Relaxed surfaces of Ti8O2N3 (C2/m)

Miller indices refer to the conventional cell with roughly a = 10.4 Å, b = 6.0 Å, c = 5.2 Å, beta = 110.8°. A slab's termination, or an adsorbate's site, needn't be the most stable one. Unless it was free, the lattice is the bulk crystal's, which may come from another functional.

A (20-1) slab (9 N, 6 O and 24 Ti atoms), relaxed in r2SCAN with the first 19 atoms held:
39
Lattice="5.9072 0 0 -2.9536 5.9145 0 0 0 25.4262" pbc="T T F"
N -1.458 4.517 6.021
N 1.458 4.517 6.021
Ti 2.954 0.033 6.237
Ti 0 3.111 6.24
Ti 2.954 3.106 6.16
Ti 2.954 5.877 6.243
Ti -1.511 4.439 8.226
Ti 1.511 4.439 8.226
O 2.954 0.018 8.266
O 0 0.071 8.288
Ti 1.48 1.587 8.296
Ti 4.427 1.587 8.296
N 0 3.022 8.281
Ti 0 0.032 10.443
Ti 2.954 0.078 10.359
N 1.455 1.505 10.401
N 4.453 1.505 10.401
Ti 2.954 2.932 10.443
Ti 0 2.979 10.359
N 0 0.007 12.539
Ti 1.472 1.446 12.481
Ti 4.435 1.446 12.481
O 0 2.958 12.525
O 2.954 2.96 12.552
Ti -1.48 4.475 12.571
Ti 1.48 4.475 12.571
N -1.49 4.408 14.63
N 1.49 4.408 14.63
Ti 2.954 5.887 14.62
Ti 2.954 2.911 14.674
Ti 0 2.956 14.667
Ti 0 5.881 14.734
Ti -1.528 4.332 16.637
Ti 1.528 4.332 16.637
Ti 1.517 1.413 16.651
Ti 4.39 1.413 16.651
N 2.954 2.883 16.914
O 0 5.788 16.933
O 2.954 5.877 16.919

A (20-1) slab with H added as an adsorbate (1 H, 18 N, 12 O and 48 Ti atoms), relaxed in r2SCAN with the first 40 atoms held:
79
Lattice="2.9536 5.9145 0 -8.8608 5.9145 0 0 0 25.4262" pbc="T T F"
N -2.954 2.875 6.015
O -5.907 5.782 5.998
O 0 5.782 5.998
O -2.954 5.869 6.013
N -5.907 8.79 6.015
O -5.907 11.783 6.013
Ti -1.516 1.406 6.281
Ti -4.38 4.323 6.292
Ti -1.527 4.323 6.292
Ti 1.527 4.323 6.292
Ti -7.344 7.32 6.281
Ti -4.47 7.32 6.281
Ti -1.437 7.32 6.281
Ti -4.481 10.237 6.292
Ti -5.907 5.873 8.195
Ti 0 5.873 8.195
Ti -2.954 2.908 8.256
Ti 0 2.949 8.266
N -4.418 4.402 8.299
N -1.489 4.402 8.299
N 1.489 4.402 8.299
Ti -2.954 5.879 8.31
Ti -5.907 8.822 8.256
Ti -2.954 8.863 8.266
N -4.443 10.316 8.299
Ti -5.907 11.793 8.31
N 0 0 10.396
Ti -1.479 1.437 10.433
O -2.954 2.961 10.378
O 0 2.953 10.413
Ti -4.432 4.477 10.359
Ti -1.475 4.477 10.359
Ti 1.475 4.477 10.359
N -2.954 5.914 10.396
Ti -7.382 7.351 10.433
Ti -4.432 7.351 10.433
Ti -1.475 7.351 10.433
O -5.907 8.876 10.378
O -2.954 8.868 10.413
Ti -4.429 10.392 10.359
Ti 0.006 0.018 12.476
N -1.46 1.484 12.519
Ti -2.944 2.93 12.478
Ti -2.963 5.964 12.493
N -7.401 7.408 12.521
N -4.413 7.437 12.527
N -1.493 7.426 12.524
Ti -5.915 8.839 12.47
Ti -0.003 2.956 12.56
Ti -5.9 5.988 12.57
Ti -0.008 5.98 12.567
Ti -2.949 8.911 12.573
O -0.004 0.039 14.636
Ti -1.458 1.545 14.616
N -0.009 3.009 14.634
O -0.01 5.906 14.644
O -2.942 6.015 14.643
Ti -7.406 7.47 14.624
Ti -4.449 7.541 14.638
Ti -1.437 7.541 14.628
N -2.942 8.952 14.648
Ti -1.549 4.402 14.675
Ti 1.525 4.396 14.69
Ti -4.417 4.485 14.698
O -5.903 5.968 14.694
Ti -4.434 10.378 14.713
Ti -2.966 3.107 16.743
Ti -0.017 3.1 16.662
Ti -2.931 5.878 16.66
Ti 0.016 5.933 16.665
Ti -5.923 6.04 16.743
Ti -2.927 9.074 16.679
Ti -5.929 11.756 16.677
N -1.456 4.51 16.88
N 1.46 4.467 16.894
N -4.445 4.572 16.894
Ti -5.887 8.972 16.852
N -4.409 10.441 16.911
H -5.92 7.43 17.964

A (20-1) slab with N added as an adsorbate (19 N, 12 O and 48 Ti atoms), relaxed in r2SCAN with the first 40 atoms held:
79
Lattice="2.9536 5.9145 0 -8.8608 5.9145 0 0 0 25.4262" pbc="T T F"
N -2.954 2.875 6.015
O -5.907 5.782 5.998
O 0 5.782 5.998
O -2.954 5.869 6.013
N -5.907 8.79 6.015
O -5.907 11.783 6.013
Ti -1.516 1.406 6.281
Ti -4.38 4.323 6.292
Ti -1.527 4.323 6.292
Ti 1.527 4.323 6.292
Ti -7.344 7.32 6.281
Ti -4.47 7.32 6.281
Ti -1.437 7.32 6.281
Ti -4.481 10.237 6.292
Ti -5.907 5.873 8.195
Ti 0 5.873 8.195
Ti -2.954 2.908 8.256
Ti 0 2.949 8.266
N -4.418 4.402 8.299
N -1.489 4.402 8.299
N 1.489 4.402 8.299
Ti -2.954 5.879 8.31
Ti -5.907 8.822 8.256
Ti -2.954 8.863 8.266
N -4.443 10.316 8.299
Ti -5.907 11.793 8.31
N 0 0 10.396
Ti -1.479 1.437 10.433
O -2.954 2.961 10.378
O 0 2.953 10.413
Ti -4.432 4.477 10.359
Ti -1.475 4.477 10.359
Ti 1.475 4.477 10.359
N -2.954 5.914 10.396
Ti -7.382 7.351 10.433
Ti -4.432 7.351 10.433
Ti -1.475 7.351 10.433
O -5.907 8.876 10.378
O -2.954 8.868 10.413
Ti -4.429 10.392 10.359
Ti -0.026 0.051 12.496
N -1.459 1.529 12.53
Ti -2.963 2.93 12.47
Ti -2.947 5.928 12.47
N -7.402 7.421 12.529
N -4.415 7.391 12.515
N -1.498 7.409 12.517
Ti -5.892 8.841 12.476
Ti 0.016 2.984 12.569
Ti -5.921 5.985 12.595
Ti 0.006 5.992 12.56
Ti -2.959 8.869 12.561
Ti -1.534 1.647 14.63
N 0.008 3.041 14.642
O -2.957 5.942 14.635
Ti -4.391 7.451 14.603
Ti -1.514 7.466 14.62
N -2.965 8.934 14.641
O 0.032 0.11 14.665
Ti -4.359 4.375 14.697
Ti -1.476 4.471 14.711
Ti 1.472 4.514 14.697
O -5.937 5.9 14.664
O -0.005 5.982 14.676
Ti -7.304 7.59 14.656
Ti -4.572 10.256 14.67
Ti 0.077 3.101 16.674
Ti -5.969 5.947 16.659
Ti -2.977 5.871 16.694
Ti -8.776 5.954 16.675
Ti -0.019 5.963 16.719
Ti -2.954 9.001 16.67
Ti -2.929 3.113 16.789
Ti -5.984 9.011 16.778
N -4.43 10.392 16.85
N -4.456 4.493 16.893
N -1.456 4.53 16.921
N 1.466 4.592 16.88
N -7.384 7.476 16.888

A (20-1) slab with N added as an adsorbate (19 N, 12 O and 48 Ti atoms), relaxed in r2SCAN with the first 38 atoms held:
79
Lattice="2.9536 5.9145 0 -8.8608 5.9145 0 0 0 25.4262" pbc="T T F"
N -4.449 4.517 6.021
N -1.458 4.517 6.021
N 1.458 4.517 6.021
N -4.412 10.431 6.021
Ti -2.954 3.106 6.16
Ti 0 3.111 6.24
Ti -5.907 5.948 6.237
Ti -2.954 5.877 6.243
Ti 0 5.948 6.237
Ti -5.907 9.02 6.16
Ti -2.954 9.026 6.24
Ti -5.907 11.792 6.243
Ti -4.396 4.439 8.226
Ti -1.511 4.439 8.226
Ti 1.511 4.439 8.226
Ti -4.465 10.353 8.226
O 0 0.071 8.288
Ti -1.48 1.587 8.296
N 0 3.022 8.281
O -5.907 5.932 8.266
O 0 5.932 8.266
O -2.954 5.986 8.288
Ti -7.381 7.502 8.296
Ti -4.434 7.502 8.296
Ti -1.473 7.502 8.296
N -2.954 8.937 8.281
Ti 0 0.032 10.443
N -1.455 1.505 10.401
Ti -2.954 2.932 10.443
Ti 0 2.979 10.359
Ti -2.954 5.946 10.443
Ti -5.907 5.992 10.359
Ti 0 5.992 10.359
N -7.406 7.42 10.401
N -4.408 7.42 10.401
N -1.499 7.42 10.401
Ti -5.907 8.847 10.443
Ti -2.954 8.893 10.359
N -0.001 0.007 12.535
Ti -1.47 1.45 12.48
O -2.952 2.963 12.547
O -0.002 2.958 12.517
N -2.953 5.923 12.539
Ti -7.392 7.362 12.48
Ti -4.427 7.356 12.483
Ti -1.477 7.356 12.486
O -5.909 8.873 12.549
O -2.952 8.873 12.521
Ti -4.422 4.477 12.567
Ti -1.476 4.477 12.572
Ti 1.472 4.478 12.582
Ti -4.435 10.392 12.576
N -4.414 4.407 14.621
N -1.479 4.39 14.647
Ti -2.94 5.88 14.626
N -4.451 10.332 14.629
Ti -5.917 11.797 14.621
Ti -2.961 2.905 14.666
Ti 0.008 2.956 14.669
N 1.485 4.405 14.659
Ti -5.896 5.875 14.735
Ti -0.012 5.906 14.71
Ti -5.898 8.82 14.674
Ti -2.961 8.877 14.661
Ti -4.387 4.349 16.619
Ti -4.481 7.317 16.631
Ti -1.433 7.319 16.602
Ti -4.47 10.261 16.62
Ti -1.47 1.47 16.68
Ti 1.487 4.249 16.657
Ti -1.487 4.259 16.653
Ti -7.399 7.378 16.691
N -2.978 2.89 16.899
N -0.003 2.89 16.893
O -5.919 5.789 16.946
O 0.018 5.82 16.905
O -2.937 5.867 16.9
N -5.884 8.802 16.912
O -5.928 11.755 16.904

A (221) slab (15 N, 10 O and 40 Ti atoms), relaxed in r2SCAN:
65
Lattice="5.9411 0 0 0.2262 11.985 0 0 0 23.1307" pbc="T T F"
N 1.545 1.509 7.227
O 4.521 1.54 7.215
N 1.585 4.507 7.223
N 1.646 7.505 7.25
O 4.593 7.456 7.212
Ti 2.969 2.985 7.442
Ti 3.011 5.987 7.439
Ti 0.191 8.929 7.435
Ti 0.06 0.123 7.501
Ti 3.016 0.146 7.481
Ti 0.151 3 7.473
Ti 0.22 6.026 7.459
Ti 3.129 8.924 7.493
Ti 1.535 1.505 9.422
Ti 1.644 4.482 9.434
Ti 4.548 4.54 9.443
N 3.071 6.047 9.429
Ti 4.592 7.52 9.4
Ti 1.615 7.587 9.446
O 0.045 0.009 9.54
N 3.016 0.012 9.506
Ti 4.505 1.493 9.471
O 0.148 6.024 9.485
N 3.165 9.007 9.505
Ti 1.771 10.514 9.454
Ti 4.656 10.473 9.489
Ti 3.1 3.033 11.509
O 1.564 4.546 11.547
Ti 3.093 5.968 11.457
Ti 3.271 8.971 11.547
Ti 3.048 0.058 11.552
Ti 5.936 0.051 11.622
N 4.518 1.542 11.565
Ti 5.988 3.026 11.578
N 4.571 4.54 11.552
Ti 5.991 6.098 11.583
O 1.757 10.523 11.584
N 4.691 10.53 11.579
Ti 0.229 9.101 11.674
N 0.079 3.072 13.625
O 3.051 3.075 13.591
Ti 4.607 4.596 13.641
N 0.157 6.062 13.625
O 3.174 9.045 13.646
Ti 1.56 1.579 13.709
Ti 4.532 1.591 13.659
Ti 1.551 4.555 13.677
Ti 1.707 7.482 13.684
Ti 4.671 7.549 13.731
N 0.25 9.022 13.701
Ti 4.715 10.529 13.688
Ti 1.677 10.587 13.696
Ti 0.079 2.939 15.65
Ti 3.036 2.961 15.63
Ti 0.192 6.145 15.638
Ti 0.127 0.099 15.689
Ti 2.944 0.084 15.658
Ti 3.131 6.14 15.695
Ti 3.102 9.043 15.671
Ti 0.31 9.082 15.692
O 4.515 1.544 15.916
N 1.55 1.576 15.904
N 1.676 7.564 15.881
O 4.67 7.613 15.919
N 1.736 10.562 15.908

A (221) slab with H added as an adsorbate (1 H, 30 N, 20 O and 80 Ti atoms), relaxed in r2SCAN with the first 78 atoms held:
131
Lattice="11.8822 0 0 0.2262 11.985 0 0 0 23.1307" pbc="T T F"
N 1.545 1.509 5.977
O 4.521 1.54 5.965
N 7.486 1.509 5.977
O 10.462 1.54 5.965
N 1.585 4.507 5.973
N 7.526 4.507 5.973
N 1.646 7.505 6
O 4.593 7.456 5.962
N 7.587 7.505 6
O 10.534 7.456 5.962
Ti 3.016 0.146 6.231
Ti 8.957 0.146 6.231
Ti 0.151 3 6.223
Ti 2.969 2.985 6.192
Ti 6.093 3 6.223
Ti 8.91 2.985 6.192
Ti 0.22 6.026 6.209
Ti 3.011 5.987 6.189
Ti 6.161 6.026 6.209
Ti 8.952 5.987 6.189
Ti 0.191 8.929 6.185
Ti 3.129 8.924 6.243
Ti 6.132 8.929 6.185
Ti 9.07 8.924 6.243
Ti 0.06 0.123 6.251
Ti 6.001 0.123 6.251
Ti 4.592 7.52 8.15
Ti 10.533 7.52 8.15
Ti 1.535 1.505 8.172
Ti 4.505 1.493 8.221
Ti 7.476 1.505 8.172
Ti 10.446 1.493 8.221
Ti 1.644 4.482 8.184
Ti 4.548 4.54 8.193
Ti 7.585 4.482 8.184
Ti 10.489 4.54 8.193
O 0.148 6.024 8.235
N 3.071 6.047 8.179
O 6.089 6.024 8.235
N 9.012 6.047 8.179
Ti 1.615 7.587 8.196
Ti 7.556 7.587 8.196
Ti 1.771 10.514 8.204
Ti 4.656 10.473 8.239
Ti 7.712 10.514 8.204
Ti 10.597 10.473 8.239
O 0.045 0.009 8.29
N 3.016 0.012 8.256
O 5.986 0.009 8.29
N 8.957 0.012 8.256
N 3.165 9.007 8.255
N 9.106 9.007 8.255
Ti 3.093 5.968 10.207
Ti 9.034 5.968 10.207
Ti 3.048 0.058 10.302
Ti 8.989 0.058 10.302
N 4.518 1.542 10.315
N 10.459 1.542 10.315
Ti 3.1 3.033 10.259
Ti 5.988 3.026 10.328
Ti 9.041 3.033 10.259
Ti 11.93 3.026 10.328
O 1.564 4.546 10.297
N 4.571 4.54 10.302
O 7.505 4.546 10.297
N 10.512 4.54 10.302
Ti 5.991 6.098 10.333
Ti 11.932 6.098 10.333
Ti 3.271 8.971 10.297
Ti 9.212 8.971 10.297
O 1.757 10.523 10.334
N 4.691 10.53 10.329
O 7.698 10.523 10.334
N 10.632 10.53 10.329
Ti 5.936 0.051 10.372
Ti 11.877 0.051 10.372
Ti 0.229 9.101 10.424
Ti 6.17 9.101 10.424
O 3.056 3.064 12.34
O 8.999 3.073 12.343
Ti 4.544 1.58 12.409
Ti 10.481 1.592 12.411
N 0.092 3.073 12.377
N 6.029 3.067 12.375
Ti 1.564 4.565 12.444
Ti 4.617 4.59 12.393
Ti 7.496 4.556 12.426
Ti 10.552 4.595 12.389
N 0.15 6.068 12.369
N 6.097 6.062 12.374
Ti 1.694 7.494 12.431
Ti 7.64 7.485 12.431
O 3.171 9.043 12.397
O 9.108 9.048 12.392
Ti 4.712 10.531 12.436
Ti 10.654 10.532 12.438
Ti 1.678 10.588 12.447
Ti 7.615 10.59 12.447
Ti 1.568 1.566 12.454
Ti 7.509 1.576 12.46
Ti 4.667 7.547 12.478
Ti 10.603 7.555 12.475
N 0.244 9.028 12.454
N 6.187 9.024 12.452
Ti 0.139 0.11 14.447
Ti 2.951 0.072 14.416
Ti 6.08 0.1 14.446
Ti 8.896 0.081 14.41
Ti 3.062 2.936 14.372
Ti 6.032 2.939 14.399
Ti 0.09 2.953 14.402
Ti 8.989 2.96 14.379
H 1.578 4.52 14.43
Ti 3.123 6.121 14.436
Ti 6.124 6.148 14.385
Ti 9.06 6.138 14.445
Ti 0.165 6.169 14.377
Ti 3.093 9.029 14.421
Ti 9.038 9.041 14.417
Ti 0.302 9.093 14.444
Ti 6.246 9.084 14.442
N 1.664 7.563 14.632
N 7.609 7.566 14.628
O 4.529 1.536 14.669
N 1.566 1.577 14.655
N 7.505 1.575 14.655
O 10.471 1.551 14.665
O 4.66 7.608 14.664
O 10.601 7.618 14.671
N 1.738 10.56 14.662
N 7.679 10.561 14.659

A (221) slab with H added as an adsorbate (1 H, 30 N, 20 O and 80 Ti atoms), relaxed in r2SCAN with the first 78 atoms held:
131
Lattice="11.8822 0 0 0.2262 11.985 0 0 0 23.1307" pbc="T T F"
N 1.545 1.509 5.977
O 4.521 1.54 5.965
N 7.486 1.509 5.977
O 10.462 1.54 5.965
N 1.585 4.507 5.973
N 7.526 4.507 5.973
N 1.646 7.505 6
O 4.593 7.456 5.962
N 7.587 7.505 6
O 10.534 7.456 5.962
Ti 3.016 0.146 6.231
Ti 8.957 0.146 6.231
Ti 0.151 3 6.223
Ti 2.969 2.985 6.192
Ti 6.093 3 6.223
Ti 8.91 2.985 6.192
Ti 0.22 6.026 6.209
Ti 3.011 5.987 6.189
Ti 6.161 6.026 6.209
Ti 8.952 5.987 6.189
Ti 0.191 8.929 6.185
Ti 3.129 8.924 6.243
Ti 6.132 8.929 6.185
Ti 9.07 8.924 6.243
Ti 0.06 0.123 6.251
Ti 6.001 0.123 6.251
Ti 4.592 7.52 8.15
Ti 10.533 7.52 8.15
Ti 1.535 1.505 8.172
Ti 4.505 1.493 8.221
Ti 7.476 1.505 8.172
Ti 10.446 1.493 8.221
Ti 1.644 4.482 8.184
Ti 4.548 4.54 8.193
Ti 7.585 4.482 8.184
Ti 10.489 4.54 8.193
O 0.148 6.024 8.235
N 3.071 6.047 8.179
O 6.089 6.024 8.235
N 9.012 6.047 8.179
Ti 1.615 7.587 8.196
Ti 7.556 7.587 8.196
Ti 1.771 10.514 8.204
Ti 4.656 10.473 8.239
Ti 7.712 10.514 8.204
Ti 10.597 10.473 8.239
O 0.045 0.009 8.29
N 3.016 0.012 8.256
O 5.986 0.009 8.29
N 8.957 0.012 8.256
N 3.165 9.007 8.255
N 9.106 9.007 8.255
Ti 3.093 5.968 10.207
Ti 9.034 5.968 10.207
Ti 3.048 0.058 10.302
Ti 8.989 0.058 10.302
N 4.518 1.542 10.315
N 10.459 1.542 10.315
Ti 3.1 3.033 10.259
Ti 5.988 3.026 10.328
Ti 9.041 3.033 10.259
Ti 11.93 3.026 10.328
O 1.564 4.546 10.297
N 4.571 4.54 10.302
O 7.505 4.546 10.297
N 10.512 4.54 10.302
Ti 5.991 6.098 10.333
Ti 11.932 6.098 10.333
Ti 3.271 8.971 10.297
Ti 9.212 8.971 10.297
O 1.757 10.523 10.334
N 4.691 10.53 10.329
O 7.698 10.523 10.334
N 10.632 10.53 10.329
Ti 5.936 0.051 10.372
Ti 11.877 0.051 10.372
Ti 0.229 9.101 10.424
Ti 6.17 9.101 10.424
O 3.051 3.076 12.34
O 8.994 3.076 12.342
Ti 4.532 1.592 12.409
Ti 10.474 1.591 12.408
N 0.082 3.071 12.375
N 6.023 3.072 12.374
Ti 1.551 4.556 12.424
Ti 4.609 4.597 12.393
Ti 7.492 4.556 12.426
Ti 10.55 4.594 12.392
N 0.157 6.062 12.375
N 6.098 6.063 12.375
Ti 1.713 7.479 12.43
Ti 7.645 7.484 12.436
O 3.172 9.046 12.396
O 9.12 9.047 12.395
Ti 4.716 10.529 12.437
Ti 10.66 10.542 12.435
Ti 1.676 10.591 12.445
Ti 7.621 10.588 12.445
Ti 1.56 1.577 12.46
Ti 7.505 1.579 12.458
Ti 10.61 7.543 12.48
Ti 4.671 7.552 12.48
N 0.249 9.021 12.453
N 6.194 9.024 12.453
Ti 0.134 0.105 14.438
Ti 2.946 0.086 14.411
Ti 6.069 0.1 14.44
Ti 8.88 0.088 14.411
Ti 0.081 2.939 14.401
Ti 6.019 2.941 14.399
Ti 3.038 2.962 14.379
Ti 8.977 2.959 14.38
Ti 0.196 6.143 14.385
Ti 3.133 6.144 14.443
Ti 6.136 6.148 14.387
Ti 9.075 6.142 14.447
Ti 3.097 9.048 14.421
Ti 9.042 9.04 14.42
Ti 0.313 9.075 14.442
Ti 6.257 9.086 14.443
H 10.618 10.515 14.48
N 1.679 7.564 14.631
N 7.616 7.564 14.635
O 4.516 1.543 14.666
N 1.554 1.579 14.654
N 7.489 1.58 14.652
O 10.458 1.555 14.678
O 4.671 7.619 14.667
O 10.614 7.607 14.67
N 1.74 10.564 14.661
N 7.674 10.564 14.664

A (221) slab with H added as an adsorbate (1 H, 30 N, 20 O and 80 Ti atoms), relaxed in r2SCAN with the first 78 atoms held:
131
Lattice="11.8822 0 0 0.2262 11.985 0 0 0 23.1307" pbc="T T F"
N 1.545 1.509 5.977
O 4.521 1.54 5.965
N 7.486 1.509 5.977
O 10.462 1.54 5.965
N 1.585 4.507 5.973
N 7.526 4.507 5.973
N 1.646 7.505 6
O 4.593 7.456 5.962
N 7.587 7.505 6
O 10.534 7.456 5.962
Ti 3.016 0.146 6.231
Ti 8.957 0.146 6.231
Ti 0.151 3 6.223
Ti 2.969 2.985 6.192
Ti 6.093 3 6.223
Ti 8.91 2.985 6.192
Ti 0.22 6.026 6.209
Ti 3.011 5.987 6.189
Ti 6.161 6.026 6.209
Ti 8.952 5.987 6.189
Ti 0.191 8.929 6.185
Ti 3.129 8.924 6.243
Ti 6.132 8.929 6.185
Ti 9.07 8.924 6.243
Ti 0.06 0.123 6.251
Ti 6.001 0.123 6.251
Ti 4.592 7.52 8.15
Ti 10.533 7.52 8.15
Ti 1.535 1.505 8.172
Ti 4.505 1.493 8.221
Ti 7.476 1.505 8.172
Ti 10.446 1.493 8.221
Ti 1.644 4.482 8.184
Ti 4.548 4.54 8.193
Ti 7.585 4.482 8.184
Ti 10.489 4.54 8.193
O 0.148 6.024 8.235
N 3.071 6.047 8.179
O 6.089 6.024 8.235
N 9.012 6.047 8.179
Ti 1.615 7.587 8.196
Ti 7.556 7.587 8.196
Ti 1.771 10.514 8.204
Ti 4.656 10.473 8.239
Ti 7.712 10.514 8.204
Ti 10.597 10.473 8.239
O 0.045 0.009 8.29
N 3.016 0.012 8.256
O 5.986 0.009 8.29
N 8.957 0.012 8.256
N 3.165 9.007 8.255
N 9.106 9.007 8.255
Ti 3.093 5.968 10.207
Ti 9.034 5.968 10.207
Ti 3.048 0.058 10.302
Ti 8.989 0.058 10.302
N 4.518 1.542 10.315
N 10.459 1.542 10.315
Ti 3.1 3.033 10.259
Ti 5.988 3.026 10.328
Ti 9.041 3.033 10.259
Ti 11.93 3.026 10.328
O 1.564 4.546 10.297
N 4.571 4.54 10.302
O 7.505 4.546 10.297
N 10.512 4.54 10.302
Ti 5.991 6.098 10.333
Ti 11.932 6.098 10.333
Ti 3.271 8.971 10.297
Ti 9.212 8.971 10.297
O 1.757 10.523 10.334
N 4.691 10.53 10.329
O 7.698 10.523 10.334
N 10.632 10.53 10.329
Ti 5.936 0.051 10.372
Ti 11.877 0.051 10.372
Ti 0.229 9.101 10.424
Ti 6.17 9.101 10.424
O 8.991 3.08 12.341
Ti 1.563 1.575 12.447
Ti 4.539 1.595 12.399
Ti 10.472 1.594 12.406
N 0.085 3.079 12.374
O 3.056 3.065 12.389
N 6.016 3.083 12.379
Ti 1.557 4.556 12.426
Ti 4.598 4.608 12.397
Ti 7.493 4.562 12.424
Ti 10.546 4.6 12.392
N 0.159 6.06 12.375
N 6.1 6.064 12.376
Ti 1.701 7.479 12.435
Ti 7.65 7.491 12.433
N 0.255 9.021 12.448
O 3.18 9.023 12.406
O 9.118 9.048 12.396
Ti 4.714 10.526 12.433
Ti 10.66 10.528 12.435
Ti 1.696 10.565 12.444
Ti 7.621 10.588 12.441
Ti 7.504 1.579 12.45
Ti 4.681 7.547 12.482
Ti 10.615 7.551 12.478
N 6.193 9.026 12.452
Ti 0.131 0.104 14.414
Ti 2.948 0.116 14.383
Ti 6.068 0.105 14.422
Ti 8.887 0.093 14.403
Ti 0.066 2.932 14.383
Ti 6.031 2.94 14.386
Ti 8.977 2.972 14.382
Ti 3.015 3.11 14.446
Ti 0.188 6.162 14.376
Ti 6.149 6.168 14.377
Ti 3.102 9.042 14.428
Ti 9.048 9.047 14.419
Ti 0.315 9.087 14.436
Ti 6.254 9.09 14.441
Ti 9.08 6.146 14.455
N 1.557 1.61 14.619
O 4.502 1.591 14.625
N 7.494 1.581 14.65
Ti 3.135 6.053 14.562
N 1.694 7.553 14.619
N 7.628 7.576 14.633
N 1.748 10.572 14.649
O 10.451 1.539 14.665
O 4.672 7.606 14.664
O 10.612 7.626 14.677
N 7.677 10.568 14.651
H 3.073 4.518 15.648

A (221) slab with N added as an adsorbate (31 N, 20 O and 80 Ti atoms), relaxed in r2SCAN with the first 78 atoms held:
131
Lattice="11.8822 0 0 0.2262 11.985 0 0 0 23.1307" pbc="T T F"
N 1.545 1.509 5.977
O 4.521 1.54 5.965
N 7.486 1.509 5.977
O 10.462 1.54 5.965
N 1.585 4.507 5.973
N 7.526 4.507 5.973
N 1.646 7.505 6
O 4.593 7.456 5.962
N 7.587 7.505 6
O 10.534 7.456 5.962
Ti 3.016 0.146 6.231
Ti 8.957 0.146 6.231
Ti 0.151 3 6.223
Ti 2.969 2.985 6.192
Ti 6.093 3 6.223
Ti 8.91 2.985 6.192
Ti 0.22 6.026 6.209
Ti 3.011 5.987 6.189
Ti 6.161 6.026 6.209
Ti 8.952 5.987 6.189
Ti 0.191 8.929 6.185
Ti 3.129 8.924 6.243
Ti 6.132 8.929 6.185
Ti 9.07 8.924 6.243
Ti 0.06 0.123 6.251
Ti 6.001 0.123 6.251
Ti 4.592 7.52 8.15
Ti 10.533 7.52 8.15
Ti 1.535 1.505 8.172
Ti 4.505 1.493 8.221
Ti 7.476 1.505 8.172
Ti 10.446 1.493 8.221
Ti 1.644 4.482 8.184
Ti 4.548 4.54 8.193
Ti 7.585 4.482 8.184
Ti 10.489 4.54 8.193
O 0.148 6.024 8.235
N 3.071 6.047 8.179
O 6.089 6.024 8.235
N 9.012 6.047 8.179
Ti 1.615 7.587 8.196
Ti 7.556 7.587 8.196
Ti 1.771 10.514 8.204
Ti 4.656 10.473 8.239
Ti 7.712 10.514 8.204
Ti 10.597 10.473 8.239
O 0.045 0.009 8.29
N 3.016 0.012 8.256
O 5.986 0.009 8.29
N 8.957 0.012 8.256
N 3.165 9.007 8.255
N 9.106 9.007 8.255
Ti 3.093 5.968 10.207
Ti 9.034 5.968 10.207
Ti 3.048 0.058 10.302
Ti 8.989 0.058 10.302
N 4.518 1.542 10.315
N 10.459 1.542 10.315
Ti 3.1 3.033 10.259
Ti 5.988 3.026 10.328
Ti 9.041 3.033 10.259
Ti 11.93 3.026 10.328
O 1.564 4.546 10.297
N 4.571 4.54 10.302
O 7.505 4.546 10.297
N 10.512 4.54 10.302
Ti 5.991 6.098 10.333
Ti 11.932 6.098 10.333
Ti 3.271 8.971 10.297
Ti 9.212 8.971 10.297
O 1.757 10.523 10.334
N 4.691 10.53 10.329
O 7.698 10.523 10.334
N 10.632 10.53 10.329
Ti 5.936 0.051 10.372
Ti 11.877 0.051 10.372
Ti 0.229 9.101 10.424
Ti 6.17 9.101 10.424
Ti 1.569 1.557 12.439
Ti 4.544 1.585 12.403
Ti 10.476 1.599 12.41
N 0.086 3.078 12.397
O 3.056 3.074 12.367
N 6.024 3.069 12.381
O 8.995 3.083 12.352
Ti 1.534 4.561 12.429
Ti 4.626 4.592 12.379
Ti 7.488 4.557 12.432
Ti 10.518 4.608 12.386
N 0.148 6.068 12.383
N 6.094 6.064 12.379
Ti 1.701 7.49 12.423
Ti 7.647 7.48 12.433
O 3.179 9.039 12.394
N 6.19 9.019 12.45
O 9.113 9.045 12.394
Ti 4.714 10.524 12.433
Ti 10.651 10.522 12.432
Ti 1.687 10.562 12.441
Ti 7.617 10.582 12.441
Ti 7.506 1.58 12.455
Ti 4.668 7.55 12.474
Ti 10.608 7.55 12.478
N 0.243 9.017 12.45
Ti 0.125 0.107 14.402
Ti 2.951 0.075 14.381
Ti 6.07 0.105 14.431
Ti 8.882 0.084 14.393
Ti 6.016 2.94 14.405
Ti 0.173 3.036 14.417
Ti 2.959 3.008 14.398
Ti 8.994 2.955 14.384
Ti 0.267 6.101 14.398
Ti 6.109 6.153 14.387
Ti 9.086 6.153 14.449
Ti 3.103 9.035 14.416
Ti 9.038 9.042 14.42
Ti 0.298 9.086 14.432
Ti 6.251 9.081 14.437
Ti 3.05 6.064 14.453
N 1.551 1.565 14.616
O 4.504 1.57 14.635
O 10.48 1.572 14.635
N 1.612 4.551 14.607
N 1.674 7.574 14.61
N 7.614 7.556 14.628
N 1.735 10.561 14.639
N 7.495 1.587 14.653
O 4.658 7.605 14.656
O 10.607 7.598 14.667
N 7.675 10.564 14.653
